Relaxed structures from a DFT study of Hf on Ir's site at the coherent twin boundary on (111) in Ir (Fm-3m)

They can include metastable forms and reference structures, such as a clean host or a free molecule. Learned potentials proposed many of the starting structures, and made any amorphous part.

A guest at one site (HfIr191), relaxed in r2SCAN:
192
Lattice="8.1569 -4.7094 0 0 9.4187 0 0 0 35.5277" pbc="T T T"
Ir 5.438 -3.14 2.209
Ir 1.36 -0.783 2.206
Ir 4.078 -0.783 2.206
Ir 6.797 -0.784 2.211
Ir 0.002 1.57 2.206
Ir 2.719 1.57 2.217
Ir 5.436 1.57 2.206
Ir 1.361 3.923 2.206
Ir 4.077 3.923 2.206
Ir 6.798 3.925 2.211
Ir 0 6.279 2.209
Ir 2.719 6.278 2.211
Ir 6.801 -3.92 4.435
Ir 5.432 -1.569 4.435
Ir 8.137 -1.558 4.401
Ir 1.361 0.786 4.438
Ir 4.077 0.786 4.438
Ir 6.793 0.789 4.435
Ir 2.719 3.138 4.438
Ir 5.458 3.151 4.401
Ir 1.358 5.488 4.435
Ir 4.08 5.488 4.435
Ir 2.719 7.826 4.401
Ir 0.006 7.85 4.435
Ir 6.798 -2.353 6.641
Ir 2.719 -0.009 6.641
Ir 8.156 -0.002 6.641
Ir 1.351 2.359 6.641
Ir 4.087 2.359 6.641
Ir 6.797 2.357 6.641
Ir 5.439 4.708 6.641
Ir 1.361 7.064 6.641
Ir 4.076 7.064 6.641
Ir 0.005 0.003 6.65
Ir 5.433 0.003 6.65
Ir 2.719 4.703 6.65
Ir 5.438 -3.14 8.878
Ir 8.13 -3.141 8.878
Ir 4.093 -0.807 8.878
Ir 6.797 -0.785 8.878
Hf 2.719 1.57 8.878
Ir 5.464 1.569 8.878
Ir 1.347 3.948 8.878
Ir 4.091 3.948 8.878
Ir 6.798 3.925 8.878
Ir 0 6.279 8.878
Ir 2.719 6.279 8.878
Ir 1.345 8.611 8.878
Ir 6.798 -2.353 11.115
Ir 0.005 0.003 11.107
Ir 2.719 -0.009 11.115
Ir 5.433 0.003 11.107
Ir 8.156 -0.002 11.115
Ir 1.351 2.359 11.115
Ir 4.087 2.359 11.115
Ir 6.797 2.357 11.115
Ir 2.719 4.703 11.107
Ir 5.439 4.708 11.115
Ir 1.361 7.064 11.115
Ir 4.076 7.064 11.115
Ir 6.801 -3.92 13.322
Ir 5.432 -1.569 13.322
Ir 1.361 0.786 13.319
Ir 4.077 0.786 13.319
Ir 6.793 0.789 13.322
Ir 2.719 3.138 13.319
Ir 1.358 5.488 13.322
Ir 4.08 5.488 13.322
Ir 0.006 7.85 13.322
Ir 8.137 -1.558 13.356
Ir 5.458 3.151 13.356
Ir 2.719 7.826 13.356
Ir 5.438 -3.14 15.548
Ir 6.797 -0.784 15.546
Ir 2.719 1.57 15.54
Ir 6.798 3.925 15.546
Ir 0 6.279 15.548
Ir 2.719 6.278 15.546
Ir 1.36 -0.783 15.551
Ir 4.078 -0.783 15.551
Ir 0.002 1.57 15.551
Ir 5.436 1.57 15.551
Ir 1.361 3.923 15.551
Ir 4.077 3.923 15.551
Ir 6.796 -2.354 17.769
Ir 2.719 0.001 17.767
Ir 5.44 -0.001 17.764
Ir 8.156 0.001 17.769
Ir 1.36 2.354 17.767
Ir 4.078 2.354 17.767
Ir 6.798 2.355 17.769
Ir 2.719 4.712 17.764
Ir 5.439 4.71 17.769
Ir 8.155 4.708 17.764
Ir 1.36 7.063 17.769
Ir 4.078 7.063 17.769
Ir 6.797 -3.924 19.985
Ir 2.719 -1.569 19.986
Ir 5.438 -1.57 19.985
Ir 1.361 0.786 19.987
Ir 4.077 0.786 19.987
Ir 6.797 0.785 19.985
Ir 0 3.139 19.986
Ir 2.719 3.138 19.987
Ir 5.437 3.139 19.986
Ir 1.359 5.494 19.985
Ir 4.078 5.494 19.985
Ir 0 7.849 19.985
Ir 5.438 -3.14 22.208
Ir 1.36 -0.785 22.207
Ir 4.078 -0.785 22.207
Ir 6.797 -0.785 22.206
Ir 0 1.57 22.207
Ir 2.719 1.57 22.21
Ir 5.438 1.57 22.207
Ir 1.359 3.925 22.207
Ir 4.079 3.925 22.207
Ir 6.798 3.925 22.206
Ir 0 6.279 22.208
Ir 2.719 6.279 22.206
Ir 4.078 -2.355 24.415
Ir 6.797 -2.355 24.415
Ir -0.001 0 24.415
Ir 2.719 0 24.414
Ir 5.439 0 24.415
Ir 1.359 2.355 24.414
Ir 4.078 2.355 24.414
Ir 6.797 2.355 24.415
Ir 0 4.709 24.415
Ir 2.719 4.71 24.415
Ir 5.438 4.709 24.415
Ir 1.36 7.064 24.415
Ir 6.797 -3.925 26.642
Ir 2.719 -1.57 26.642
Ir 5.438 -1.57 26.642
Ir 1.36 0.785 26.642
Ir 4.078 0.785 26.642
Ir 6.798 0.785 26.642
Ir 0 3.14 26.642
Ir 2.719 3.139 26.642
Ir 5.438 3.14 26.642
Ir 1.359 5.495 26.642
Ir 4.079 5.495 26.642
Ir 0 7.849 26.642
Ir 4.078 -2.355 28.87
Ir 6.797 -2.355 28.87
Ir -0.001 0 28.87
Ir 2.719 0 28.87
Ir 5.439 0 28.87
Ir 1.359 2.355 28.87
Ir 4.078 2.355 28.87
Ir 6.797 2.355 28.87
Ir 0 4.709 28.87
Ir 2.719 4.71 28.87
Ir 5.438 4.709 28.87
Ir 1.36 7.064 28.87
Ir 5.438 -3.14 31.077
Ir 1.36 -0.785 31.077
Ir 4.078 -0.785 31.077
Ir 6.797 -0.785 31.079
Ir 0 1.57 31.077
Ir 2.719 1.57 31.074
Ir 5.438 1.57 31.077
Ir 1.359 3.925 31.077
Ir 4.079 3.925 31.077
Ir 6.798 3.925 31.079
Ir 0 6.279 31.077
Ir 2.719 6.279 31.079
Ir 6.797 -3.924 33.3
Ir 2.719 -1.569 33.298
Ir 5.438 -1.57 33.3
Ir 1.361 0.786 33.298
Ir 4.077 0.786 33.298
Ir 6.797 0.785 33.3
Ir 0 3.139 33.298
Ir 2.719 3.138 33.298
Ir 5.437 3.139 33.298
Ir 1.359 5.494 33.3
Ir 4.078 5.494 33.3
Ir 0 7.849 33.3
Ir 6.796 -2.354 35.516
Ir 2.719 0.001 35.518
Ir 5.44 -0.001 35.521
Ir 8.156 0.001 35.516
Ir 1.36 2.354 35.518
Ir 4.078 2.354 35.518
Ir 6.798 2.355 35.516
Ir 2.719 4.712 35.521
Ir 5.439 4.71 35.516
Ir 8.155 4.708 35.521
Ir 1.36 7.063 35.516
Ir 4.078 7.063 35.516

A guest at one site (HfIr191), relaxed in r2SCAN:
192
Lattice="8.1569 -4.7094 0 0 9.4187 0 0 0 35.5277" pbc="T T T"
Ir 5.423 -3.131 2.183
Ir 1.358 -0.784 2.211
Ir 4.075 -0.781 2.211
Ir 6.796 -0.79 2.211
Ir 0 1.569 2.211
Ir 2.733 1.578 2.183
Ir 5.443 1.571 2.211
Ir 1.361 3.919 2.211
Ir 4.082 3.928 2.211
Ir 6.798 3.925 2.211
Ir 0 6.262 2.183
Ir 2.714 6.281 2.211
Ir 6.787 -3.919 4.418
Ir 2.715 -1.568 4.442
Ir 5.435 -1.57 4.434
Ir 1.37 0.791 4.418
Ir 4.08 0.787 4.434
Ir 6.799 0.782 4.434
Ir 0 3.135 4.442
Ir 2.722 3.14 4.434
Ir 5.442 3.142 4.442
Ir 1.358 5.492 4.434
Ir 4.077 5.497 4.434
Ir 0 7.837 4.418
Ir 4.079 -2.355 6.648
Ir 6.791 -2.345 6.649
Ir 2.73 0.001 6.649
Ir 5.438 0 6.646
Ir 6.792 2.345 6.649
Ir 1.365 2.364 6.649
Ir 4.078 2.354 6.648
Ir 0 4.71 6.648
Ir 2.719 4.709 6.646
Ir 5.427 4.71 6.649
Ir 1.365 7.054 6.649
Hf 0 0 6.691
Ir 5.443 -3.142 8.881
Ir 1.396 -0.806 8.907
Ir 4.083 -0.783 8.881
Ir 6.794 -0.782 8.881
Ir 0 1.611 8.907
Ir 2.714 1.567 8.881
Ir 5.438 1.565 8.881
Ir 1.363 3.927 8.881
Ir 4.074 3.926 8.881
Ir 6.761 3.904 8.907
Ir 0 6.285 8.881
Ir 2.719 6.275 8.881
Ir 4.077 -2.354 11.117
Ir 6.789 -2.355 11.122
Ir 0 0 11.101
Ir 2.723 0.007 11.122
Ir 5.438 0 11.117
Ir 6.802 2.348 11.122
Ir 1.368 2.354 11.122
Ir 4.08 2.355 11.117
Ir 0 4.708 11.117
Ir 2.719 4.709 11.117
Ir 5.434 4.717 11.122
Ir 1.355 7.057 11.122
Ir 6.798 -3.925 13.321
Ir 2.719 -1.57 13.325
Ir 5.436 -1.569 13.327
Ir 1.359 0.785 13.321
Ir 4.08 0.786 13.327
Ir 6.798 0.783 13.327
Ir 0 3.14 13.325
Ir 2.721 3.14 13.327
Ir 5.438 3.14 13.325
Ir 1.359 5.492 13.327
Ir 4.077 5.495 13.327
Ir 0 7.85 13.321
Ir 5.438 -3.139 15.547
Ir 1.359 -0.785 15.546
Ir 4.079 -0.785 15.547
Ir 6.797 -0.785 15.547
Ir 0 1.569 15.546
Ir 2.719 1.57 15.547
Ir 5.438 1.57 15.547
Ir 1.36 3.924 15.547
Ir 4.078 3.925 15.547
Ir 6.798 3.925 15.546
Ir 0 6.279 15.547
Ir 2.719 6.279 15.547
Ir 4.079 -2.355 17.765
Ir 6.798 -2.355 17.766
Ir 0 0 17.766
Ir 2.718 0 17.766
Ir 5.438 0 17.765
Ir 1.359 2.354 17.766
Ir 4.078 2.354 17.765
Ir 6.798 2.355 17.766
Ir 0 4.71 17.765
Ir 2.719 4.709 17.765
Ir 5.438 4.71 17.766
Ir 1.359 7.064 17.766
Ir 6.798 -3.925 19.985
Ir 2.719 -1.57 19.983
Ir 5.438 -1.57 19.984
Ir 1.359 0.785 19.985
Ir 4.079 0.785 19.984
Ir 6.797 0.785 19.984
Ir 0 3.14 19.983
Ir 2.719 3.14 19.984
Ir 5.438 3.139 19.983
Ir 1.36 5.494 19.984
Ir 4.078 5.494 19.984
Ir 0 7.849 19.985
Ir 5.438 -3.14 22.206
Ir 1.359 -0.785 22.206
Ir 4.079 -0.785 22.205
Ir 6.797 -0.785 22.205
Ir 0 1.569 22.206
Ir 2.719 1.57 22.206
Ir 5.438 1.57 22.205
Ir 1.359 3.925 22.205
Ir 4.078 3.924 22.205
Ir 6.798 3.925 22.206
Ir 0 6.279 22.206
Ir 2.719 6.279 22.205
Ir 4.079 -2.355 24.413
Ir 6.797 -2.354 24.413
Ir 0 0 24.412
Ir 2.719 0 24.413
Ir 5.438 0 24.413
Ir 1.36 2.355 24.413
Ir 4.078 2.355 24.413
Ir 6.797 2.354 24.413
Ir 0 4.71 24.413
Ir 2.719 4.709 24.413
Ir 5.438 4.709 24.413
Ir 1.36 7.064 24.413
Ir 6.798 -3.925 26.64
Ir 2.719 -1.57 26.641
Ir 5.438 -1.57 26.64
Ir 1.359 0.784 26.64
Ir 4.078 0.785 26.64
Ir 6.798 0.785 26.64
Ir 0 3.14 26.641
Ir 2.719 3.139 26.64
Ir 5.438 3.139 26.641
Ir 1.359 5.495 26.64
Ir 4.079 5.494 26.64
Ir 0 7.85 26.64
Ir 4.078 -2.354 28.869
Ir 6.797 -2.354 28.868
Ir 0 0 28.867
Ir 2.72 0 28.868
Ir 5.438 0 28.868
Ir 1.36 2.355 28.868
Ir 4.079 2.355 28.869
Ir 6.797 2.354 28.868
Ir 0 4.709 28.869
Ir 2.719 4.709 28.868
Ir 5.437 4.709 28.868
Ir 1.36 7.064 28.868
Ir 5.438 -3.14 31.075
Ir 1.358 -0.784 31.073
Ir 4.078 -0.785 31.077
Ir 6.797 -0.785 31.077
Ir 0 1.568 31.073
Ir 2.719 1.57 31.075
Ir 5.438 1.57 31.077
Ir 1.36 3.924 31.077
Ir 4.079 3.925 31.077
Ir 6.799 3.925 31.073
Ir 0 6.28 31.075
Ir 2.719 6.279 31.077
Ir 6.798 -3.925 33.297
Ir 2.72 -1.571 33.299
Ir 5.437 -1.57 33.296
Ir 1.359 0.785 33.297
Ir 4.079 0.786 33.296
Ir 6.798 0.784 33.296
Ir 0 3.141 33.299
Ir 2.72 3.14 33.296
Ir 5.436 3.139 33.299
Ir 1.359 5.493 33.296
Ir 4.078 5.495 33.296
Ir 0 7.849 33.297
Ir 4.078 -2.355 35.519
Ir 6.798 -2.355 35.512
Ir 0 0 35.522
Ir 2.719 -0.001 35.512
Ir 5.438 0 35.517
Ir 1.359 2.355 35.512
Ir 4.078 2.355 35.519
Ir 6.797 2.355 35.512
Ir 0 4.709 35.519
Ir 2.719 4.709 35.517
Ir 5.438 4.709 35.512
Ir 1.36 7.065 35.512

A guest at one site (HfIr191), relaxed in r2SCAN:
192
Lattice="8.1569 -4.7094 0 0 9.4187 0 0 0 35.5277" pbc="T T T"
Ir 5.437 -3.137 2.212
Ir 8.145 -3.133 2.19
Ir 4.075 -0.783 2.217
Ir 6.795 -0.785 2.212
Ir 2.731 1.577 2.19
Ir 5.439 1.572 2.212
Ir 1.359 3.921 2.217
Ir 4.081 3.924 2.212
Ir 6.801 3.926 2.217
Ir 0.002 6.277 2.212
Ir 2.717 6.277 2.212
Ir 1.359 8.62 2.19
Ir 5.437 -1.569 4.441
Ir 8.149 -1.559 4.441
Hf 1.359 0.785 4.431
Ir 4.092 0.786 4.441
Ir 6.797 0.785 4.44
Ir 5.439 3.14 4.441
Ir 8.151 3.128 4.441
Ir 2.727 3.151 4.441
Ir 1.359 5.493 4.441
Ir 4.078 5.494 4.44
Ir 6.784 5.495 4.441
Ir 2.725 7.837 4.441
Ir 6.801 -2.357 6.648
Ir 4.075 2.353 6.648
Ir 1.359 7.068 6.648
Ir 4.081 -2.354 6.654
Ir 2.725 -0.003 6.674
Ir 5.439 -0.003 6.654
Ir 1.359 2.361 6.674
Ir 6.795 2.355 6.654
Ir 0.002 4.712 6.654
Ir 2.717 4.712 6.654
Ir 5.437 4.707 6.654
Ir 8.151 4.706 6.674
Ir 8.154 -3.138 8.887
Ir 4.093 -0.793 8.918
Ir 6.803 -0.785 8.883
Ir 2.722 1.572 8.887
Ir 5.435 1.565 8.883
Ir 8.154 1.575 8.883
Ir 1.359 3.941 8.918
Ir 4.073 3.925 8.883
Ir 6.783 3.916 8.918
Ir 2.722 6.284 8.883
Ir 5.441 6.274 8.883
Ir 1.359 8.63 8.887
Ir 4.081 -2.356 11.12
Ir 6.798 -2.355 11.117
Ir 0 0 11.115
Ir 2.719 0 11.115
Ir 5.441 -0.001 11.12
Ir 1.359 2.355 11.115
Ir 4.078 2.354 11.117
Ir 6.795 2.353 11.12
Ir 0 4.712 11.12
Ir 2.719 4.712 11.12
Ir 5.435 4.708 11.12
Ir 1.359 7.065 11.117
Ir 6.798 -3.924 13.325
Ir 2.718 -1.57 13.325
Ir 5.438 -1.57 13.326
Ir 1.359 0.785 13.323
Ir 4.078 0.785 13.325
Ir 6.797 0.785 13.322
Ir 0 3.139 13.325
Ir 2.719 3.139 13.325
Ir 5.438 3.14 13.326
Ir 1.359 5.494 13.326
Ir 4.078 5.494 13.322
Ir 0.001 7.849 13.325
Ir 5.439 -3.139 15.547
Ir 1.359 -0.785 15.546
Ir 4.079 -0.785 15.546
Ir 6.798 -0.786 15.547
Ir 0 1.57 15.546
Ir 2.719 1.57 15.546
Ir 5.437 1.57 15.547
Ir 1.359 3.925 15.546
Ir 4.078 3.923 15.547
Ir 6.797 3.924 15.546
Ir 0.001 6.28 15.547
Ir 2.718 6.28 15.547
Ir 4.079 -2.355 17.764
Ir 6.798 -2.355 17.765
Ir 0 0 17.764
Ir 2.719 0 17.764
Ir 5.438 0 17.764
Ir 1.359 2.355 17.764
Ir 4.078 2.355 17.765
Ir 6.797 2.355 17.764
Ir 0 4.71 17.764
Ir 2.719 4.71 17.764
Ir 5.438 4.709 17.764
Ir 1.359 7.064 17.765
Ir 6.797 -3.924 19.983
Ir 2.719 -1.57 19.983
Ir 5.438 -1.57 19.983
Ir 1.359 0.785 19.984
Ir 4.078 0.785 19.983
Ir 6.797 0.785 19.982
Ir 0 3.139 19.983
Ir 2.719 3.139 19.983
Ir 5.438 3.14 19.983
Ir 1.359 5.494 19.983
Ir 4.078 5.494 19.982
Ir 0 7.849 19.983
Ir 5.438 -3.14 22.204
Ir 1.359 -0.785 22.204
Ir 4.079 -0.785 22.204
Ir 6.797 -0.785 22.204
Ir 0 1.57 22.204
Ir 2.719 1.57 22.204
Ir 5.438 1.57 22.204
Ir 1.359 3.925 22.204
Ir 4.078 3.924 22.204
Ir 6.797 3.924 22.204
Ir 0 6.279 22.204
Ir 2.719 6.279 22.204
Ir 4.079 -2.355 24.411
Ir 6.797 -2.354 24.411
Ir 0 0 24.411
Ir 2.719 0 24.411
Ir 5.438 0 24.411
Ir 1.359 2.354 24.411
Ir 4.079 2.355 24.411
Ir 6.797 2.355 24.411
Ir 0 4.71 24.411
Ir 2.719 4.71 24.411
Ir 5.438 4.709 24.411
Ir 1.359 7.063 24.411
Ir 6.797 -3.924 26.638
Ir 2.719 -1.57 26.638
Ir 5.438 -1.57 26.64
Ir 1.359 0.785 26.637
Ir 4.078 0.785 26.638
Ir 6.797 0.785 26.638
Ir 0 3.139 26.638
Ir 2.719 3.139 26.638
Ir 5.438 3.14 26.64
Ir 1.359 5.494 26.64
Ir 4.078 5.494 26.638
Ir 0 7.849 26.638
Ir 4.078 -2.354 28.867
Ir 6.798 -2.355 28.865
Ir 0.001 0.001 28.864
Ir 2.718 0.001 28.864
Ir 5.438 0 28.867
Ir 1.359 2.353 28.864
Ir 4.078 2.354 28.865
Ir 6.797 2.355 28.867
Ir 0 4.709 28.867
Ir 2.719 4.709 28.867
Ir 5.438 4.709 28.867
Ir 1.359 7.065 28.865
Ir 5.437 -3.139 31.071
Ir 1.359 -0.785 31.073
Ir 4.08 -0.786 31.075
Ir 6.796 -0.785 31.071
Ir 0 1.57 31.073
Ir 2.719 1.57 31.073
Ir 5.439 1.571 31.071
Ir 1.359 3.926 31.075
Ir 4.08 3.925 31.071
Ir 6.796 3.924 31.075
Ir 0 6.278 31.071
Ir 2.719 6.278 31.071
Ir 6.798 -3.925 33.291
Ir 2.719 -1.569 33.291
Ir 5.437 -1.57 33.297
Ir 1.359 0.785 33.301
Ir 4.078 0.785 33.291
Ir 6.797 0.785 33.296
Ir 0 3.14 33.291
Ir 2.718 3.14 33.291
Ir 5.438 3.14 33.297
Ir 1.359 5.494 33.297
Ir 4.078 5.494 33.296
Ir 0 7.849 33.291
Ir 6.781 -2.345 35.488
Ir 0 0 35.516
Ir 2.719 0 35.516
Ir 5.435 0.004 35.519
Ir 8.155 -0.005 35.519
Ir 1.359 2.354 35.516
Ir 4.095 2.364 35.488
Ir 6.802 2.356 35.519
Ir 2.721 4.705 35.519
Ir 5.441 4.713 35.519
Ir 1.359 7.045 35.488
Ir 4.073 7.065 35.519

A guest at one site (HfIr191), relaxed in r2SCAN:
192
Lattice="8.1569 -4.7094 0 0 9.4187 0 0 0 35.5277" pbc="T T T"
Ir 0.004 0.002 -0.003
Ir 5.434 0.002 -0.003
Ir 2.719 4.705 -0.003
Ir 5.438 -3.14 2.217
Ir 8.143 -3.14 2.217
Ir 4.086 -0.796 2.217
Ir 6.797 -0.785 2.217
Hf 2.719 1.57 2.215
Ir 5.451 1.569 2.217
Ir 1.353 3.936 2.217
Ir 4.085 3.936 2.217
Ir 6.797 3.924 2.217
Ir 0 6.279 2.217
Ir 2.719 6.279 2.217
Ir 1.352 8.622 2.217
Ir 2.719 -1.566 4.439
Ir 5.44 -1.569 4.446
Ir 6.798 0.783 4.446
Ir 0.003 3.138 4.439
Ir 5.435 3.138 4.439
Ir 8.155 3.141 4.446
Ir 1.361 5.496 4.446
Ir 4.077 5.496 4.446
Ir 6.797 5.492 4.446
Ir 1.348 0.778 4.466
Ir 4.09 0.778 4.466
Ir 2.719 3.153 4.466
Ir 6.801 -2.359 6.654
Ir 4.08 -2.35 6.654
Ir 2.719 0.001 6.658
Ir 5.455 -0.01 6.685
Ir 1.36 2.354 6.658
Ir 4.078 2.354 6.658
Ir 6.794 2.351 6.654
Ir 0.005 4.708 6.654
Ir 2.719 4.729 6.685
Ir 5.433 4.708 6.654
Ir 8.139 4.699 6.685
Ir 1.358 7.069 6.654
Ir 5.438 -3.14 8.884
Ir 1.359 -0.785 8.892
Ir 4.078 -0.785 8.892
Ir 6.795 -0.784 8.885
Ir 0 1.57 8.892
Ir 2.719 1.57 8.881
Ir 5.438 1.57 8.892
Ir 1.359 3.925 8.892
Ir 4.079 3.925 8.892
Ir 6.799 3.926 8.885
Ir 0 6.279 8.884
Ir 2.719 6.277 8.885
Ir 6.797 -2.353 11.114
Ir 0 0 11.118
Ir 2.719 0 11.115
Ir 5.438 0 11.118
Ir 8.155 -0.001 11.114
Ir 1.36 2.355 11.115
Ir 4.078 2.355 11.115
Ir 6.798 2.357 11.114
Ir 2.719 4.709 11.118
Ir 5.44 4.709 11.114
Ir 1.361 7.063 11.114
Ir 4.077 7.063 11.114
Ir 6.797 -3.925 13.323
Ir 2.719 -1.57 13.322
Ir 5.438 -1.57 13.323
Ir 1.359 0.785 13.323
Ir 4.079 0.785 13.323
Ir 6.798 0.784 13.323
Ir 0 3.14 13.322
Ir 2.719 3.14 13.323
Ir 5.438 3.14 13.322
Ir 1.36 5.495 13.323
Ir 4.078 5.495 13.323
Ir 0 7.849 13.323
Ir 5.438 -3.14 15.544
Ir 1.36 -0.785 15.544
Ir 4.078 -0.785 15.544
Ir 6.797 -0.785 15.544
Ir 0 1.57 15.544
Ir 2.719 1.57 15.543
Ir 5.438 1.57 15.544
Ir 1.359 3.924 15.544
Ir 4.079 3.924 15.544
Ir 6.797 3.924 15.544
Ir 0 6.279 15.544
Ir 2.719 6.279 15.544
Ir 4.078 -2.354 17.762
Ir 6.798 -2.354 17.762
Ir 0 0 17.763
Ir 2.719 0 17.763
Ir 5.438 0 17.763
Ir 1.36 2.355 17.763
Ir 4.078 2.355 17.763
Ir 6.797 2.355 17.762
Ir 0 4.709 17.762
Ir 2.719 4.709 17.763
Ir 5.438 4.709 17.762
Ir 1.36 7.064 17.762
Ir 6.797 -3.925 19.981
Ir 2.719 -1.57 19.981
Ir 5.438 -1.57 19.981
Ir 1.359 0.785 19.981
Ir 4.079 0.785 19.981
Ir 6.798 0.785 19.981
Ir 0 3.14 19.981
Ir 2.719 3.14 19.981
Ir 5.438 3.14 19.981
Ir 1.36 5.495 19.981
Ir 4.078 5.495 19.981
Ir 0 7.849 19.981
Ir 5.438 -3.14 22.202
Ir 1.36 -0.785 22.202
Ir 4.078 -0.785 22.202
Ir 6.797 -0.785 22.202
Ir 0 1.57 22.202
Ir 2.719 1.57 22.202
Ir 5.438 1.57 22.202
Ir 1.359 3.924 22.202
Ir 4.079 3.924 22.202
Ir 6.798 3.925 22.202
Ir 0 6.279 22.202
Ir 2.719 6.279 22.202
Ir 4.078 -2.355 24.409
Ir 6.797 -2.355 24.409
Ir 0 0 24.41
Ir 2.719 0 24.408
Ir 5.438 0 24.41
Ir 1.359 2.355 24.408
Ir 4.079 2.355 24.408
Ir 6.797 2.355 24.409
Ir 0 4.709 24.409
Ir 2.719 4.71 24.41
Ir 5.438 4.709 24.409
Ir 1.359 7.064 24.409
Ir 6.798 -3.924 26.637
Ir 2.719 -1.568 26.636
Ir 5.438 -1.57 26.637
Ir 1.361 0.786 26.635
Ir 4.077 0.786 26.635
Ir 6.797 0.785 26.637
Ir 0.001 3.139 26.636
Ir 2.719 3.138 26.635
Ir 5.437 3.139 26.636
Ir 1.359 5.494 26.637
Ir 4.079 5.494 26.637
Ir 0 7.849 26.637
Ir 6.797 -2.354 28.863
Ir 2.719 0.001 28.864
Ir 5.44 -0.001 28.866
Ir 8.156 0 28.863
Ir 1.36 2.354 28.864
Ir 4.078 2.354 28.864
Ir 6.798 2.355 28.863
Ir 2.719 4.712 28.866
Ir 5.439 4.71 28.863
Ir 8.155 4.708 28.866
Ir 1.36 7.063 28.863
Ir 4.078 7.063 28.863
Ir 5.438 -3.14 31.072
Ir 1.359 -0.784 31.068
Ir 4.079 -0.784 31.068
Ir 6.797 -0.785 31.074
Ir 0 1.569 31.068
Ir 2.719 1.57 31.077
Ir 5.438 1.569 31.068
Ir 1.36 3.924 31.068
Ir 4.078 3.924 31.068
Ir 6.797 3.924 31.074
Ir 0 6.279 31.072
Ir 2.719 6.279 31.074
Ir 6.801 -3.921 33.298
Ir 5.433 -1.569 33.298
Ir 8.141 -1.56 33.267
Ir 1.36 0.785 33.296
Ir 4.078 0.785 33.296
Ir 6.794 0.789 33.298
Ir 2.719 3.139 33.296
Ir 5.454 3.149 33.267
Ir 1.358 5.489 33.298
Ir 4.08 5.489 33.298
Ir 2.719 7.83 33.267
Ir 0.005 7.85 33.298
Ir 6.796 -2.352 35.519
Ir 2.719 -0.013 35.499
Ir 8.154 0 35.519
Ir 1.348 2.361 35.499
Ir 4.09 2.361 35.499
Ir 6.798 2.357 35.519
Ir 5.441 4.709 35.519
Ir 1.361 7.062 35.519
Ir 4.077 7.062 35.519
